Relaxed structures: Cmcm CrB(010) on I41/amd Mo2N(001)

9 cells of CrB(010) on 4 of Mo2N(001), with [100] along [100]; the film is strained by −2.1% and −2.3% in the plane and +1.2% along its normal. The learned potential PET-MAD placed the film on the substrate, for up to three pairs of terminations. DFT then relaxed up to 6 Å on each side of the interface, with the rest of the substrate held and the rest of the film rigid, and the same atoms of each slab alone.

The interface (54 B, 54 Cr, 48 Mo and 24 N atoms), relaxed in r2SCAN+rVV10:
180
Lattice="8.5105 0 0 0 8.5105 0 0 0 35.84" pbc="T T F"
N 4.229 2.052 6.779
N 8.484 2.052 6.779
N 4.229 6.308 6.779
N 8.484 6.308 6.779
Mo 2.103 2.256 7.074
Mo 6.358 2.256 7.074
Mo 4.241 4.224 7.122
Mo 8.496 4.224 7.122
Mo 2.103 6.511 7.074
Mo 6.358 6.511 7.074
Mo 4.241 8.479 7.122
Mo 8.496 8.479 7.122
Mo 2.103 0.007 8.831
Mo 6.359 0.007 8.831
Mo 2.103 4.263 8.831
Mo 6.359 4.263 8.831
Mo 4.226 2.08 8.949
Mo 8.481 2.08 8.949
Mo 4.226 6.335 8.949
Mo 8.481 6.335 8.949
N 2.089 2.107 9.071
N 6.345 2.107 9.071
N 2.089 6.362 9.071
N 6.345 6.362 9.071
Mo 4.221 0.022 10.876
Mo 8.477 0.022 10.876
Mo 4.221 4.277 10.876
Mo 8.477 4.277 10.876
N 2.078 0.001 10.957
N 6.333 0.001 10.957
N 2.078 4.256 10.957
N 6.333 4.256 10.957
Mo 2.145 2.131 11.141
Mo 6.4 2.131 11.141
Mo 2.145 6.386 11.141
Mo 6.4 6.386 11.141
Mo 4.249 2.129 12.75
Mo 4.249 6.382 12.751
N 0.001 4.245 12.917
N 4.257 4.253 12.932
N 0.002 8.501 12.922
N 4.257 8.507 12.885
Mo 0 2.124 13.024
Mo -0.001 6.377 13.026
Mo 2.106 4.253 13.081
Mo 6.404 4.252 13.082
Mo 2.117 8.506 13.081
Mo 6.398 8.506 13.079
N 4.256 2.148 14.787
N 4.256 6.359 14.787
Mo 4.26 0.004 14.931
Mo 0.004 0.007 14.999
Mo 2.137 2.213 14.964
Mo 6.375 2.214 14.965
Mo 4.254 4.257 15.027
Mo 8.506 4.259 14.972
Mo 2.138 6.303 14.964
Mo 6.375 6.302 14.966
N 0.002 2.17 15.165
N 0.002 6.344 15.166
Mo 2.319 0.005 16.808
Mo 6.198 0.005 16.808
Mo 4.259 1.928 16.866
Mo 4.259 6.593 16.865
N 2.095 2.183 17.065
N 6.424 2.182 17.066
N 2.095 6.338 17.064
N 6.423 6.339 17.064
Mo 2.592 4.26 17.238
Mo 5.928 4.26 17.236
Mo 0.004 1.623 17.289
Mo 0.004 6.899 17.288
Cr 4.26 0.005 19.005
Cr 1.44 2.791 18.996
Cr 7.08 2.791 18.995
Cr 1.44 5.73 18.996
Cr 7.08 5.73 18.995
Cr 1.388 0.005 19.14
Cr 7.131 0.005 19.14
Cr 4.26 2.89 19.159
Cr 4.26 5.632 19.158
B 0.005 4.261 19.642
B 0.005 1.418 19.695
B 2.857 1.415 19.703
B 5.663 1.415 19.704
B 2.82 4.261 19.671
B 5.7 4.261 19.67
B 0.005 7.104 19.695
B 2.857 7.107 19.703
B 5.663 7.106 19.704
B 2.849 0.006 20.712
B 5.671 0.006 20.712
B 2.826 2.847 20.711
B 5.694 2.847 20.711
B 0.005 2.852 20.683
B 0.005 5.67 20.683
B 2.826 5.675 20.711
B 5.694 5.675 20.711
B 0.005 0.005 20.753
Cr 1.411 4.261 21.341
Cr 7.109 4.261 21.341
Cr 1.42 1.436 21.376
Cr 4.26 1.425 21.371
Cr 7.1 1.436 21.375
Cr 4.26 4.261 21.398
Cr 1.42 7.086 21.376
Cr 4.26 7.097 21.371
Cr 7.1 7.086 21.375
Cr 0.005 0.005 23.002
Cr 2.835 0.006 22.991
Cr 5.685 0.006 22.992
Cr 0.005 2.836 22.986
Cr 2.845 2.847 22.996
Cr 5.676 2.847 22.995
Cr 0.005 5.686 22.986
Cr 2.845 5.675 22.996
Cr 5.676 5.675 22.995
B 1.423 1.424 23.643
B 4.26 1.424 23.643
B 7.097 1.424 23.643
B 1.423 4.261 23.643
B 4.26 4.261 23.643
B 7.097 4.261 23.643
B 1.423 7.098 23.643
B 4.26 7.098 23.643
B 7.097 7.098 23.643
B 1.423 0.006 24.666
B 4.26 0.006 24.666
B 7.097 0.006 24.666
B 1.423 2.842 24.666
B 4.26 2.842 24.666
B 7.097 2.842 24.666
B 1.423 5.679 24.666
B 4.26 5.679 24.666
B 7.097 5.679 24.666
Cr 0.006 1.425 25.304
Cr 2.843 1.425 25.304
Cr 5.68 1.425 25.304
Cr 0.006 4.262 25.304
Cr 2.843 4.262 25.304
Cr 5.68 4.262 25.304
Cr 0.006 7.098 25.304
Cr 2.843 7.098 25.304
Cr 5.68 7.098 25.304
Cr 1.424 0.006 26.912
Cr 4.261 0.006 26.912
Cr 7.098 0.006 26.912
Cr 1.424 2.843 26.912
Cr 4.261 2.843 26.912
Cr 7.098 2.843 26.912
Cr 1.424 5.679 26.912
Cr 4.261 5.679 26.912
Cr 7.098 5.679 26.912
B 0.005 1.424 27.58
B 2.842 1.424 27.58
B 5.678 1.424 27.58
B 0.005 4.261 27.58
B 2.842 4.261 27.58
B 5.678 4.261 27.58
B 0.005 7.098 27.58
B 2.842 7.098 27.58
B 5.678 7.098 27.58
B 0.006 0.005 28.672
B 2.843 0.005 28.672
B 5.68 0.005 28.672
B 0.006 2.842 28.672
B 2.843 2.842 28.672
B 5.68 2.842 28.672
B 0.006 5.679 28.672
B 2.843 5.679 28.672
B 5.68 5.679 28.672
Cr 1.424 1.425 29.123
Cr 4.261 1.425 29.123
Cr 7.098 1.425 29.123
Cr 1.424 4.261 29.123
Cr 4.261 4.261 29.123
Cr 7.098 4.261 29.123
Cr 1.424 7.098 29.123
Cr 4.261 7.098 29.123
Cr 7.098 7.098 29.123

The strained slab of Cmcm CrB(010) alone (54 B and 54 Cr atoms), relaxed in r2SCAN+rVV10:
108
Lattice="8.5105 0 0 0 8.5105 0 0 0 23.04" pbc="T T F"
Cr 1.428 0.008 6.544
Cr 4.265 0.008 6.544
Cr 7.101 0.008 6.544
Cr 1.428 2.845 6.544
Cr 4.265 2.845 6.544
Cr 7.101 2.845 6.544
Cr 1.428 5.682 6.544
Cr 4.265 5.682 6.544
Cr 7.101 5.682 6.544
B 0.009 1.427 6.986
B 2.846 1.427 6.986
B 5.683 1.427 6.986
B 0.009 4.264 6.986
B 2.846 4.264 6.986
B 5.683 4.264 6.986
B 0.009 7.1 6.986
B 2.846 7.1 6.986
B 5.683 7.1 6.986
B 0.009 0.008 8.059
B 2.846 0.008 8.059
B 5.683 0.008 8.059
B 0.009 2.845 8.059
B 2.846 2.845 8.059
B 5.683 2.845 8.059
B 0.009 5.682 8.059
B 2.846 5.682 8.059
B 5.683 5.682 8.059
Cr 1.428 1.427 8.751
Cr 4.265 1.427 8.751
Cr 7.101 1.427 8.751
Cr 1.428 4.264 8.751
Cr 4.265 4.264 8.751
Cr 7.101 4.264 8.751
Cr 1.428 7.1 8.751
Cr 4.265 7.1 8.751
Cr 7.101 7.1 8.751
Cr 0.009 0.008 10.352
Cr 2.846 0.008 10.352
Cr 5.683 0.008 10.352
Cr 0.009 2.845 10.352
Cr 2.846 2.845 10.352
Cr 5.683 2.845 10.352
Cr 0.009 5.682 10.352
Cr 2.846 5.682 10.352
Cr 5.683 5.682 10.352
B 1.428 1.427 11.009
B 4.265 1.427 11.009
B 7.101 1.427 11.009
B 1.428 4.263 11.009
B 4.265 4.263 11.009
B 7.101 4.263 11.009
B 1.428 7.1 11.009
B 4.265 7.1 11.009
B 7.101 7.1 11.009
B 1.428 0.008 12.033
B 4.264 0.008 12.033
B 7.101 0.008 12.033
B 1.428 2.845 12.033
B 4.264 2.845 12.033
B 7.101 2.845 12.033
B 1.428 5.682 12.033
B 4.264 5.682 12.033
B 7.101 5.682 12.033
Cr 0.011 1.427 12.67
Cr 2.847 1.427 12.67
Cr 5.684 1.427 12.67
Cr 0.011 4.264 12.67
Cr 2.847 4.264 12.67
Cr 5.684 4.264 12.67
Cr 0.011 7.101 12.67
Cr 2.847 7.101 12.67
Cr 5.684 7.101 12.67
Cr 1.428 0.008 14.278
Cr 4.265 0.008 14.278
Cr 7.102 0.008 14.278
Cr 1.428 2.845 14.278
Cr 4.265 2.845 14.278
Cr 7.102 2.845 14.278
Cr 1.428 5.682 14.278
Cr 4.265 5.682 14.278
Cr 7.102 5.682 14.278
B 0.009 1.427 14.947
B 2.846 1.427 14.947
B 5.683 1.427 14.947
B 0.009 4.263 14.947
B 2.846 4.263 14.947
B 5.683 4.263 14.947
B 0.009 7.1 14.947
B 2.846 7.1 14.947
B 5.683 7.1 14.947
B 0.01 0.008 16.039
B 2.847 0.008 16.039
B 5.684 0.008 16.039
B 0.01 2.845 16.039
B 2.847 2.845 16.039
B 5.684 2.845 16.039
B 0.01 5.682 16.039
B 2.847 5.682 16.039
B 5.684 5.682 16.039
Cr 1.428 1.427 16.489
Cr 4.265 1.427 16.489
Cr 7.102 1.427 16.489
Cr 1.428 4.264 16.489
Cr 4.265 4.264 16.489
Cr 7.102 4.264 16.489
Cr 1.428 7.101 16.489
Cr 4.265 7.101 16.489
Cr 7.102 7.101 16.489

The interface (54 B, 54 Cr, 48 Mo and 24 N atoms), relaxed in r2SCAN+rVV10:
180
Lattice="8.5105 0 0 0 8.5105 0 0 0 35.84" pbc="T T F"
N 4.229 2.052 6.663
N 8.484 2.052 6.663
N 4.229 6.308 6.663
N 8.484 6.308 6.663
Mo 2.103 2.256 6.958
Mo 6.358 2.256 6.958
Mo 4.241 4.224 7.005
Mo 8.496 4.224 7.005
Mo 2.103 6.511 6.958
Mo 6.358 6.511 6.958
Mo 4.241 8.479 7.005
Mo 8.496 8.479 7.005
Mo 2.103 0.007 8.715
Mo 6.359 0.007 8.715
Mo 2.103 4.263 8.715
Mo 6.359 4.263 8.715
Mo 4.226 2.08 8.832
Mo 8.481 2.08 8.832
Mo 4.226 6.335 8.832
Mo 8.481 6.335 8.832
N 2.089 2.107 8.955
N 6.345 2.107 8.955
N 2.089 6.362 8.955
N 6.345 6.362 8.955
N 2.078 0.001 10.841
Mo 4.221 0.022 10.759
N 6.333 0.001 10.841
Mo 8.477 0.022 10.759
N 2.078 4.256 10.841
Mo 4.221 4.277 10.759
N 6.333 4.256 10.841
Mo 8.477 4.277 10.759
Mo 2.145 2.131 11.025
Mo 6.4 2.131 11.025
Mo 2.145 6.386 11.025
Mo 6.4 6.386 11.025
Mo 4.256 2.121 12.675
Mo 8.508 2.126 12.692
Mo 0.006 6.374 12.704
Mo 4.267 6.381 12.696
N 4.27 4.239 12.835
N 0.004 0.003 12.861
N 4.276 0.003 12.865
Mo 2.136 4.248 12.925
N 8.505 4.239 12.855
Mo 2.138 8.505 12.917
Mo 6.39 8.496 12.938
Mo 6.394 4.262 12.953
Mo 2.142 2.133 14.617
Mo 2.141 6.376 14.576
Mo 6.393 6.383 14.58
N 4.285 2.114 14.745
N 0.005 2.126 14.766
N 0.012 6.365 14.803
N 4.264 6.391 14.788
Mo 4.282 4.246 14.939
Mo 6.394 2.13 14.988
Mo 8.497 4.246 15.007
Mo 4.294 8.507 15.008
Mo 8.493 8.509 14.973
N 2.131 2.115 16.597
N 2.135 6.386 16.57
N 6.41 6.395 16.582
Mo 6.334 4.367 16.85
Mo 6.426 8.43 16.845
Mo 0.061 1.986 16.901
Mo 4.195 2.259 16.878
Mo 2.226 4.265 16.909
Mo 2.081 8.488 16.882
Mo 4.253 6.218 16.956
Mo 0.034 6.54 16.965
N 6.408 2.114 17.217
B 0.054 8.49 18.297
B 5.764 2.776 18.469
B 2.873 2.825 18.735
B 2.892 5.634 18.735
B 5.701 5.662 18.737
B 2.855 0 18.883
B 0.052 2.862 18.902
B 0.033 5.659 18.915
B 5.688 8.485 18.889
Cr 7.139 1.406 19.169
Cr 4.313 4.214 19.189
Cr 1.408 1.384 19.328
Cr 4.266 1.406 19.326
Cr 1.467 4.25 19.306
Cr 7.118 4.268 19.322
Cr 1.422 7.107 19.33
Cr 4.274 7.081 19.292
Cr 7.156 7.12 19.327
Cr 2.866 2.824 20.919
Cr 5.706 2.821 20.876
Cr 2.868 5.677 20.916
Cr 5.706 5.676 20.916
Cr 0.037 8.498 20.889
Cr 2.86 0 20.985
Cr 5.72 0.004 20.976
Cr 0.026 2.817 20.977
Cr 0.029 5.675 20.989
B 4.292 4.245 21.529
B 1.448 1.414 21.59
B 4.288 1.409 21.584
B 7.125 1.411 21.556
B 1.449 4.247 21.582
B 7.119 4.248 21.58
B 1.451 7.086 21.588
B 4.291 7.092 21.578
B 7.121 7.087 21.588
B 1.453 2.832 22.607
B 4.29 2.838 22.578
B 7.117 2.827 22.592
B 1.453 5.665 22.61
B 4.289 5.662 22.58
B 7.117 5.665 22.608
B 1.446 8.505 22.612
B 4.29 8.504 22.613
B 7.128 8.509 22.602
Cr 0.029 1.407 23.241
Cr 2.872 1.421 23.25
Cr 5.707 1.423 23.241
Cr 5.699 4.244 23.223
Cr 2.877 4.251 23.227
Cr 0.03 7.092 23.248
Cr 2.868 7.077 23.249
Cr 5.706 7.082 23.249
Cr 0.03 4.247 23.253
Cr 1.451 2.831 24.881
Cr 4.287 2.831 24.881
Cr 7.124 2.831 24.881
Cr 1.451 5.668 24.881
Cr 4.287 5.668 24.881
Cr 7.124 5.668 24.881
Cr 1.451 8.505 24.881
Cr 4.287 8.505 24.881
Cr 7.124 8.505 24.881
B 0.032 1.412 25.511
B 2.869 1.412 25.511
B 5.705 1.412 25.511
B 0.032 4.249 25.511
B 2.869 4.249 25.511
B 5.705 4.249 25.511
B 0.032 7.086 25.511
B 2.869 7.086 25.511
B 5.705 7.086 25.511
B 0.032 2.83 26.566
B 2.868 2.83 26.566
B 5.705 2.83 26.566
B 0.032 5.667 26.566
B 2.868 5.667 26.566
B 5.705 5.667 26.566
B 0.032 8.504 26.566
B 2.868 8.504 26.566
B 5.705 8.504 26.566
Cr 1.451 1.412 27.146
Cr 4.287 1.412 27.146
Cr 7.124 1.412 27.146
Cr 1.451 4.249 27.146
Cr 4.287 4.249 27.146
Cr 7.124 4.249 27.146
Cr 1.451 7.085 27.146
Cr 4.287 7.085 27.146
Cr 7.124 7.085 27.146
Cr 0.033 2.832 28.846
Cr 2.87 2.832 28.846
Cr 5.707 2.832 28.846
Cr 0.033 5.669 28.846
Cr 2.87 5.669 28.846
Cr 5.707 5.669 28.846
Cr 0.033 8.506 28.846
Cr 2.87 8.506 28.846
Cr 5.707 8.506 28.846
B 1.451 1.414 29.255
B 4.288 1.414 29.255
B 7.125 1.414 29.255
B 1.451 4.25 29.255
B 4.288 4.25 29.255
B 7.125 4.25 29.255
B 1.451 7.087 29.255
B 4.288 7.087 29.255
B 7.125 7.087 29.255

The strained slab of Cmcm CrB(010) alone (54 B and 54 Cr atoms), relaxed in r2SCAN+rVV10:
108
Lattice="8.5105 0 0 0 8.5105 0 0 0 24" pbc="T T F"
B 0.056 2.816 6.744
B 2.893 2.816 6.744
B 5.73 2.816 6.744
B 0.056 5.653 6.744
B 2.893 5.653 6.744
B 5.73 5.653 6.744
B 0.056 8.49 6.744
B 2.893 8.49 6.744
B 5.73 8.49 6.744
Cr 1.475 1.398 7.212
Cr 4.311 1.398 7.212
Cr 7.148 1.398 7.212
Cr 1.475 4.234 7.212
Cr 4.311 4.235 7.212
Cr 7.148 4.235 7.212
Cr 1.475 7.071 7.212
Cr 4.311 7.071 7.212
Cr 7.148 7.071 7.212
Cr 0.056 2.816 8.883
Cr 2.893 2.816 8.882
Cr 5.73 2.816 8.882
Cr 0.056 5.653 8.883
Cr 2.893 5.653 8.883
Cr 5.73 5.653 8.882
Cr 0.056 8.49 8.882
Cr 2.893 8.49 8.882
Cr 5.73 8.49 8.882
B 1.475 1.398 9.505
B 4.312 1.398 9.505
B 7.148 1.398 9.505
B 1.475 4.234 9.505
B 4.312 4.234 9.505
B 7.148 4.234 9.505
B 1.475 7.071 9.505
B 4.312 7.071 9.505
B 7.148 7.071 9.505
B 1.475 2.816 10.535
B 4.312 2.816 10.535
B 7.148 2.816 10.535
B 1.475 5.653 10.535
B 4.312 5.653 10.535
B 7.148 5.653 10.535
B 1.475 8.49 10.535
B 4.312 8.49 10.535
B 7.148 8.49 10.535
Cr 0.056 1.398 11.174
Cr 2.893 1.398 11.174
Cr 5.73 1.398 11.174
Cr 0.056 4.234 11.174
Cr 2.893 4.234 11.174
Cr 5.73 4.234 11.174
Cr 0.056 7.071 11.174
Cr 2.893 7.071 11.174
Cr 5.73 7.071 11.174
Cr 1.475 2.816 12.813
Cr 4.312 2.816 12.813
Cr 7.149 2.816 12.813
Cr 1.475 5.653 12.813
Cr 4.312 5.653 12.813
Cr 7.149 5.653 12.813
Cr 1.475 8.49 12.813
Cr 4.312 8.49 12.813
Cr 7.149 8.49 12.813
B 0.056 1.397 13.444
B 2.893 1.397 13.444
B 5.73 1.397 13.444
B 0.056 4.234 13.444
B 2.893 4.234 13.444
B 5.73 4.234 13.444
B 0.056 7.071 13.444
B 2.893 7.071 13.444
B 5.73 7.071 13.444
B 0.056 2.815 14.498
B 2.893 2.815 14.498
B 5.73 2.815 14.498
B 0.056 5.652 14.498
B 2.893 5.652 14.498
B 5.73 5.652 14.498
B 0.056 8.489 14.498
B 2.893 8.489 14.498
B 5.73 8.489 14.498
Cr 1.475 1.397 15.078
Cr 4.312 1.397 15.078
Cr 7.149 1.397 15.078
Cr 1.475 4.234 15.078
Cr 4.312 4.234 15.078
Cr 7.149 4.234 15.078
Cr 1.475 7.071 15.078
Cr 4.312 7.071 15.078
Cr 7.149 7.071 15.078
Cr 0.057 2.817 16.778
Cr 2.894 2.817 16.778
Cr 5.731 2.817 16.778
Cr 0.057 5.654 16.778
Cr 2.894 5.654 16.778
Cr 5.731 5.654 16.778
Cr 0.057 8.491 16.778
Cr 2.894 8.491 16.778
Cr 5.731 8.491 16.778
B 1.476 1.399 17.188
B 4.312 1.399 17.188
B 7.149 1.399 17.188
B 1.476 4.235 17.188
B 4.312 4.235 17.188
B 7.149 4.235 17.188
B 1.476 7.072 17.188
B 4.312 7.072 17.188
B 7.149 7.072 17.188
